Relaxed point defects in Sc2S3 (Fddd)

Each is one defect in a periodic cell, named by the atoms that it adds and removes. Nearby atoms may have rearranged, and its site needn't be the most stable one. Unless it was free, the lattice is the bulk crystal's, which may come from another functional.

Si in place of one S atom (S35Sc24Si, charge -2), loosely relaxed in r2SCAN:
60
Lattice="0 -10.4178 0 0 -5.2089 11.0604 -11.1209 -5.2089 0" pbc="T T T"
Sc -10.195 -14.329 0.917
S -10.131 -11.784 0.929
S -6.519 -11.666 0.939
Sc -6.491 -9.116 0.916
Sc -2.762 -3.91 0.929
S -2.722 -11.765 0.982
S -6.425 -6.553 0.969
S -10.256 -6.472 0.97
S -2.837 -6.456 0.974
S -8.391 -14.362 2.719
Sc -4.641 -11.71 2.703
S -8.254 -9.102 2.742
S -0.875 -9.132 2.732
Sc -8.345 -6.512 2.712
Sc -8.356 -11.768 2.806
Sc -0.915 -11.701 2.818
S -4.698 -9.111 2.76
Sc -4.615 -6.502 2.8
Sc -0.863 -6.517 2.763
S -4.566 -3.9 2.757
S -1 -3.878 2.763
S -10.123 -16.87 4.55
S -6.396 -11.674 4.545
S -6.542 -6.567 4.548
Sc -10.202 -14.267 4.595
S -2.839 -11.77 4.552
Si -10.161 -11.65 4.642
Sc -6.499 -9.122 4.599
S -2.764 -6.455 4.551
Sc -2.77 -3.912 4.609
Sc -8.345 -16.913 6.434
Sc -4.635 -11.714 6.435
Sc -0.944 -6.528 6.407
S -8.389 -14.369 6.525
S -4.585 -14.273 6.504
S -4.694 -9.157 6.503
S -8.267 -9.057 6.509
S -0.88 -9.097 6.531
S -1.019 -3.926 6.525
Sc -6.501 -14.324 8.24
Sc -10.206 -9.147 8.217
Sc -2.773 -9.107 8.242
S -10.124 -16.939 8.281
S -6.548 -16.926 8.288
Sc -10.202 -14.332 8.334
Sc -2.789 -14.342 8.341
S -10.277 -11.729 8.332
S -6.417 -11.71 8.296
S -2.857 -11.72 8.295
Sc -6.481 -9.102 8.344
S -2.738 -6.518 8.321
S -8.287 -14.374 10.082
S -0.872 -14.374 10.066
S -4.701 -14.272 10.074
Sc -4.627 -11.722 10.15
S -4.576 -9.163 10.08
S -8.407 -9.079 10.058
S -0.984 -9.076 10.082
Sc -0.943 -6.514 10.14
Sc -8.342 -16.936 10.15

Si in place of one S atom (S35Sc24Si), loosely relaxed in r2SCAN:
60
Lattice="0 -10.4178 0 0 -5.2089 11.0604 -11.1209 -5.2089 0" pbc="T T T"
Sc -10.17 -14.326 0.551
S -10.173 -11.698 0.884
Sc -6.487 -9.111 0.935
S -10.305 -6.52 0.897
Sc -2.812 -3.89 0.926
S -6.569 -11.679 1
S -2.714 -11.728 1.023
S -6.446 -6.549 0.989
S -2.836 -6.458 0.99
Sc -4.66 -11.707 2.722
Sc -8.436 -6.548 2.712
Sc -0.878 -6.466 2.704
Si -8.857 -14.314 2.764
Sc -8.431 -11.663 2.817
Sc -0.875 -11.745 2.831
S -8.292 -9.103 2.761
S -4.688 -9.108 2.768
S -0.215 -9.106 2.764
Sc -4.654 -6.506 2.81
S -4.601 -3.899 2.765
S -1.003 -3.895 2.766
S -2.838 -11.759 4.538
S -6.449 -11.669 4.545
S -6.573 -6.544 4.53
S -2.713 -6.486 4.514
S -10.172 -16.929 4.647
S -10.303 -11.695 4.633
Sc -6.492 -9.109 4.593
Sc -2.812 -3.909 4.602
Sc -10.172 -14.302 4.978
Sc -8.322 -16.922 6.447
Sc -4.647 -11.703 6.438
Sc -0.978 -6.503 6.448
S -4.607 -14.266 6.488
S -8.266 -9.059 6.483
S -4.681 -9.146 6.483
S -1.032 -3.937 6.485
S -8.359 -14.347 6.62
S -0.915 -9.071 6.606
Sc -10.215 -9.105 8.13
S -10.117 -16.921 8.295
S -6.531 -16.919 8.296
Sc -6.462 -14.325 8.291
Sc -2.823 -14.324 8.31
S -10.301 -11.711 8.299
S -6.42 -11.711 8.295
S -2.873 -11.713 8.296
Sc -6.458 -9.103 8.3
Sc -2.827 -9.102 8.28
S -2.775 -6.504 8.294
Sc -10.209 -14.314 8.464
S -0.921 -14.346 9.993
S -8.359 -9.073 9.969
Sc -8.324 -16.916 10.147
S -8.264 -14.36 10.115
S -4.681 -14.273 10.105
S -4.606 -9.151 10.106
S -1.035 -9.067 10.104
Sc -0.982 -6.499 10.147
Sc -4.649 -11.717 10.154

Si in place of one S atom (S35Sc24Si, charge +2), loosely relaxed in r2SCAN:
60
Lattice="0 -10.4178 0 0 -5.2089 11.0604 -11.1209 -5.2089 0" pbc="T T T"
Sc -10.087 -14.399 0.938
S -9.719 -11.917 0.896
Sc -6.441 -9.105 0.937
S -6.364 -11.689 0.996
S -2.737 -11.636 1.036
S -6.447 -6.557 1.038
S -10.243 -6.492 1.041
S -2.971 -6.331 0.956
Sc -3.111 -3.712 0.964
Sc -0.655 -5.58 1.225
Sc -8.067 -11.78 2.765
Sc -4.557 -11.606 2.837
S -8.27 -9.205 2.794
S -4.663 -9.054 2.816
S -0.84 -9.049 2.804
Sc -8.34 -6.556 2.776
S -1.089 -3.754 2.776
S -8.425 -14.33 2.904
Sc -0.935 -11.648 2.886
Sc -4.653 -6.476 2.871
S -4.628 -3.862 2.919
Si -0.646 -6.956 3.608
S -10.15 -16.917 4.603
S -6.399 -11.681 4.621
Sc -6.473 -9.118 4.643
S -6.535 -6.563 4.587
S -2.621 -6.546 4.598
Sc -10.241 -14.411 4.728
S -2.785 -11.771 4.651
Sc -2.757 -3.92 4.695
Sc -8.329 -16.948 6.465
S -8.428 -14.358 6.54
Sc -4.592 -11.742 6.505
S -4.653 -9.19 6.513
S -8.301 -9.094 6.478
S -0.944 -4.035 6.55
S -4.514 -14.309 6.56
S -0.862 -9.144 6.638
Sc -0.983 -6.59 6.589
S -6.441 -16.956 8.187
Sc -6.459 -14.345 8.246
S -6.445 -11.757 8.264
Sc -10.152 -9.16 8.272
Sc -6.497 -9.182 8.283
Sc -2.815 -9.146 8.292
S -10.052 -16.967 8.36
Sc -10.149 -14.376 8.419
Sc -2.74 -14.313 8.417
S -10.262 -11.773 8.355
S -2.836 -11.726 8.374
S -2.714 -6.546 8.4
Sc -8.106 -17 10.041
S -8.217 -14.433 10.107
S -4.682 -14.262 10.107
Sc -4.708 -11.705 10.142
S -8.324 -9.151 10.067
S -4.674 -9.134 10.063
S -0.802 -14.365 10.151
Sc -0.912 -6.499 10.231
S -1.03 -9.117 10.254

Si in place of one S atom (S35Sc24Si, charge +4), loosely relaxed in r2SCAN:
60
Lattice="0 -10.4178 0 0 -5.2089 11.0604 -11.1209 -5.2089 0" pbc="T T T"
Sc -10.412 -14.31 0.738
Sc -6.406 -9.155 0.861
S -2.718 -11.769 1.013
S -6.417 -6.595 1
S -2.833 -6.462 1.004
S -10.224 -6.392 0.973
Sc -2.702 -3.912 0.993
Si -6.35 -3.79 1.01
S -10.029 -11.86 1.103
S -6.546 -11.799 1.051
S -8.257 -9.141 2.747
Sc -8.364 -6.723 2.681
S -4.672 -3.887 2.718
Sc -0.914 -11.726 2.823
Sc -4.552 -11.644 2.8
S -4.682 -9.118 2.776
S -0.767 -9.121 2.791
Sc -0.928 -6.517 2.751
S -0.968 -3.911 2.819
Sc -4.585 -6.585 2.864
Sc -8.361 -11.537 2.97
S -10.076 -16.825 4.501
S -6.595 -6.528 4.496
S -10.251 -11.854 4.617
S -2.811 -11.763 4.603
S -6.428 -11.663 4.578
S -2.724 -6.452 4.582
Sc -6.433 -9.09 4.678
Sc -2.758 -3.893 4.671
Sc -10.427 -14.361 4.861
Sc -8.352 -16.907 6.455
S -8.467 -14.347 6.504
S -4.605 -14.265 6.489
Sc -4.644 -11.705 6.505
S -8.323 -9.063 6.47
Sc -0.978 -6.483 6.511
S -1.013 -3.936 6.508
S -4.718 -9.13 6.572
S -0.975 -9.075 6.613
Sc -6.531 -14.323 8.223
Sc -10.229 -9.106 8.181
S -10.168 -16.923 8.302
S -6.585 -16.938 8.307
Sc -2.84 -14.32 8.32
S -10.295 -11.707 8.324
S -6.442 -11.727 8.329
Sc -6.594 -9.136 8.3
Sc -2.83 -9.079 8.296
S -2.781 -6.51 8.335
Sc -10.198 -14.303 8.428
S -2.877 -11.675 8.359
S -0.936 -14.341 10.039
Sc -8.404 -16.921 10.097
S -8.28 -14.383 10.134
S -4.709 -14.328 10.075
S -8.426 -9.074 10.109
S -1.039 -9.069 10.117
Sc -0.977 -6.517 10.143
Sc -4.642 -11.791 10.158
S -4.835 -9.152 10.337

Si in place of one S atom (S35Sc24Si, charge -1, atomic moments summing to 0.5 μB), loosely relaxed in r2SCAN:
60
Lattice="0 -10.4178 0 0 -5.2089 11.0604 -11.1209 -5.2089 0" pbc="T T T"
Sc -10.191 -14.323 0.916
S -10.125 -11.78 0.931
S -6.498 -11.665 0.921
Sc -6.486 -9.113 0.913
Sc -2.778 -3.896 0.921
S -2.714 -11.749 0.991
S -6.432 -6.554 0.972
S -10.263 -6.465 0.98
S -2.844 -6.446 0.966
S -8.391 -14.352 2.733
Sc -4.633 -11.702 2.705
S -8.265 -9.119 2.747
Sc -8.348 -6.518 2.712
Sc -0.908 -6.478 2.709
Sc -8.308 -11.769 2.757
Sc -0.921 -11.696 2.825
S -4.693 -9.106 2.76
S -0.845 -9.082 2.773
Sc -4.627 -6.499 2.803
S -4.569 -3.895 2.759
S -0.99 -3.87 2.76
S -6.399 -11.68 4.538
S -6.549 -6.572 4.544
S -2.759 -6.456 4.539
S -10.122 -16.872 4.558
Sc -10.173 -14.29 4.618
S -2.837 -11.766 4.553
Si -10.154 -11.644 4.633
Sc -6.491 -9.127 4.597
Sc -2.776 -3.911 4.605
Sc -8.346 -16.923 6.438
Sc -4.637 -11.717 6.436
Sc -0.988 -6.542 6.441
S -8.388 -14.375 6.528
S -4.572 -14.275 6.503
S -4.697 -9.161 6.503
S -8.286 -9.08 6.5
S -0.876 -9.096 6.524
S -1.003 -3.958 6.517
Sc -6.492 -14.333 8.237
Sc -10.208 -9.139 8.234
Sc -2.782 -9.117 8.245
S -10.129 -16.938 8.283
S -6.55 -16.94 8.282
Sc -10.199 -14.331 8.345
Sc -2.787 -14.329 8.348
S -10.284 -11.727 8.322
S -6.422 -11.719 8.291
S -2.854 -11.723 8.294
Sc -6.486 -9.118 8.341
S -2.749 -6.519 8.333
Sc -8.341 -16.939 10.137
S -8.277 -14.376 10.08
S -0.873 -14.373 10.08
S -4.696 -14.273 10.076
Sc -4.639 -11.72 10.142
S -4.579 -9.164 10.08
S -8.404 -9.083 10.065
S -0.99 -9.077 10.085
Sc -0.936 -6.516 10.146

Si in place of one S atom (S35Sc24Si, charge +1, atomic moments summing to 0.6 μB), loosely relaxed in r2SCAN:
60
Lattice="0 -10.4178 0 0 -5.2089 11.0604 -11.1209 -5.2089 0" pbc="T T T"
Sc -10.227 -14.428 0.496
Sc -6.461 -9.139 0.92
S -10.317 -6.555 0.879
Sc -2.82 -3.892 0.932
S -10.089 -11.838 0.971
S -6.587 -11.702 1.042
S -2.72 -11.728 1.023
S -6.442 -6.566 0.967
S -2.824 -6.457 0.985
Sc -8.391 -6.6 2.624
Sc -4.648 -11.707 2.729
Sc -0.891 -6.46 2.712
Si -8.993 -14.309 2.764
Sc -0.887 -11.753 2.822
S -8.296 -9.105 2.764
S -4.682 -9.107 2.767
S -0.263 -9.107 2.764
Sc -4.642 -6.502 2.801
S -4.61 -3.897 2.764
S -0.993 -3.896 2.766
Sc -8.386 -11.608 2.913
S -2.825 -11.759 4.543
S -6.587 -6.517 4.488
S -2.721 -6.486 4.515
S -10.091 -16.794 4.566
S -6.443 -11.648 4.567
Sc -6.461 -9.075 4.611
Sc -2.822 -3.907 4.597
S -10.319 -11.66 4.651
Sc -10.231 -14.208 5.031
Sc -8.311 -16.897 6.446
Sc -4.639 -11.7 6.445
S -4.622 -14.262 6.479
S -4.682 -9.139 6.487
S -8.27 -9.034 6.466
Sc -1.018 -6.478 6.468
S -1.042 -3.92 6.476
S -8.377 -14.323 6.621
S -0.945 -9.059 6.621
Sc -10.216 -9.104 8.105
S -10.117 -16.921 8.295
S -6.532 -16.919 8.298
Sc -6.473 -14.319 8.289
Sc -2.845 -14.319 8.294
S -10.325 -11.711 8.298
S -6.419 -11.712 8.294
S -2.87 -11.712 8.297
Sc -6.469 -9.109 8.301
Sc -2.849 -9.103 8.299
S -2.809 -6.503 8.295
Sc -10.209 -14.317 8.484
S -0.947 -14.357 9.976
S -8.378 -9.095 9.964
Sc -8.317 -16.939 10.149
S -8.271 -14.382 10.13
S -4.684 -14.279 10.101
Sc -4.643 -11.718 10.147
S -4.624 -9.154 10.117
S -1.043 -9.08 10.113
Sc -1.022 -6.522 10.123

Si in place of one S atom (S35Sc24Si, charge +3, atomic moments summing to 0.5 μB), loosely relaxed in r2SCAN:
60
Lattice="0 -10.4178 0 0 -5.2089 11.0604 -11.1209 -5.2089 0" pbc="T T T"
Sc -2.838 -3.918 0.823
Sc -10.158 -14.325 0.939
S -6.481 -11.691 0.937
Sc -6.474 -9.125 0.897
S -2.861 -6.473 0.938
S -2.671 -11.797 1.004
S -6.446 -6.577 0.99
S -10.245 -6.463 1.007
S -10.096 -11.77 1.068
Sc -1.046 -6.582 2.567
Sc -8.152 -11.772 2.713
Sc -4.582 -11.727 2.736
Sc -8.312 -6.514 2.722
S -4.524 -3.925 2.741
S -8.411 -14.311 2.848
Sc -0.926 -11.636 2.825
S -8.339 -9.167 2.839
S -4.712 -9.132 2.757
Sc -4.659 -6.54 2.829
S -0.796 -9.07 2.86
S -0.865 -3.924 2.862
Si -10.524 -9.885 4.397
S -6.421 -11.704 4.549
S -2.678 -6.497 4.516
S -10.132 -16.975 4.583
S -2.812 -11.805 4.563
Sc -6.449 -9.139 4.636
S -6.535 -6.58 4.561
Sc -2.859 -3.941 4.642
Sc -10.146 -14.527 4.694
Sc -4.627 -11.739 6.449
S -0.851 -4.007 6.352
Sc -8.298 -16.951 6.492
S -8.398 -14.367 6.508
S -4.544 -14.307 6.538
S -4.685 -9.182 6.525
S -8.294 -9.095 6.491
S -0.845 -9.049 6.483
Sc -1.083 -6.549 6.561
S -10.286 -11.731 8.242
Sc -2.776 -9.175 8.248
S -10.126 -16.944 8.303
S -6.541 -16.945 8.308
Sc -6.491 -14.333 8.253
S -6.43 -11.734 8.276
S -2.836 -11.746 8.295
Sc -10.145 -9.129 8.298
Sc -6.492 -9.135 8.344
S -2.751 -6.505 8.346
Sc -10.19 -14.335 8.365
Sc -2.797 -14.313 8.409
Sc -8.347 -16.942 10.124
S -8.279 -14.384 10.094
S -0.844 -14.375 10.083
S -4.689 -14.29 10.089
Sc -4.677 -11.739 10.119
S -4.578 -9.174 10.074
S -8.382 -9.09 10.113
S -0.989 -9.093 10.098
Sc -0.89 -6.525 10.162
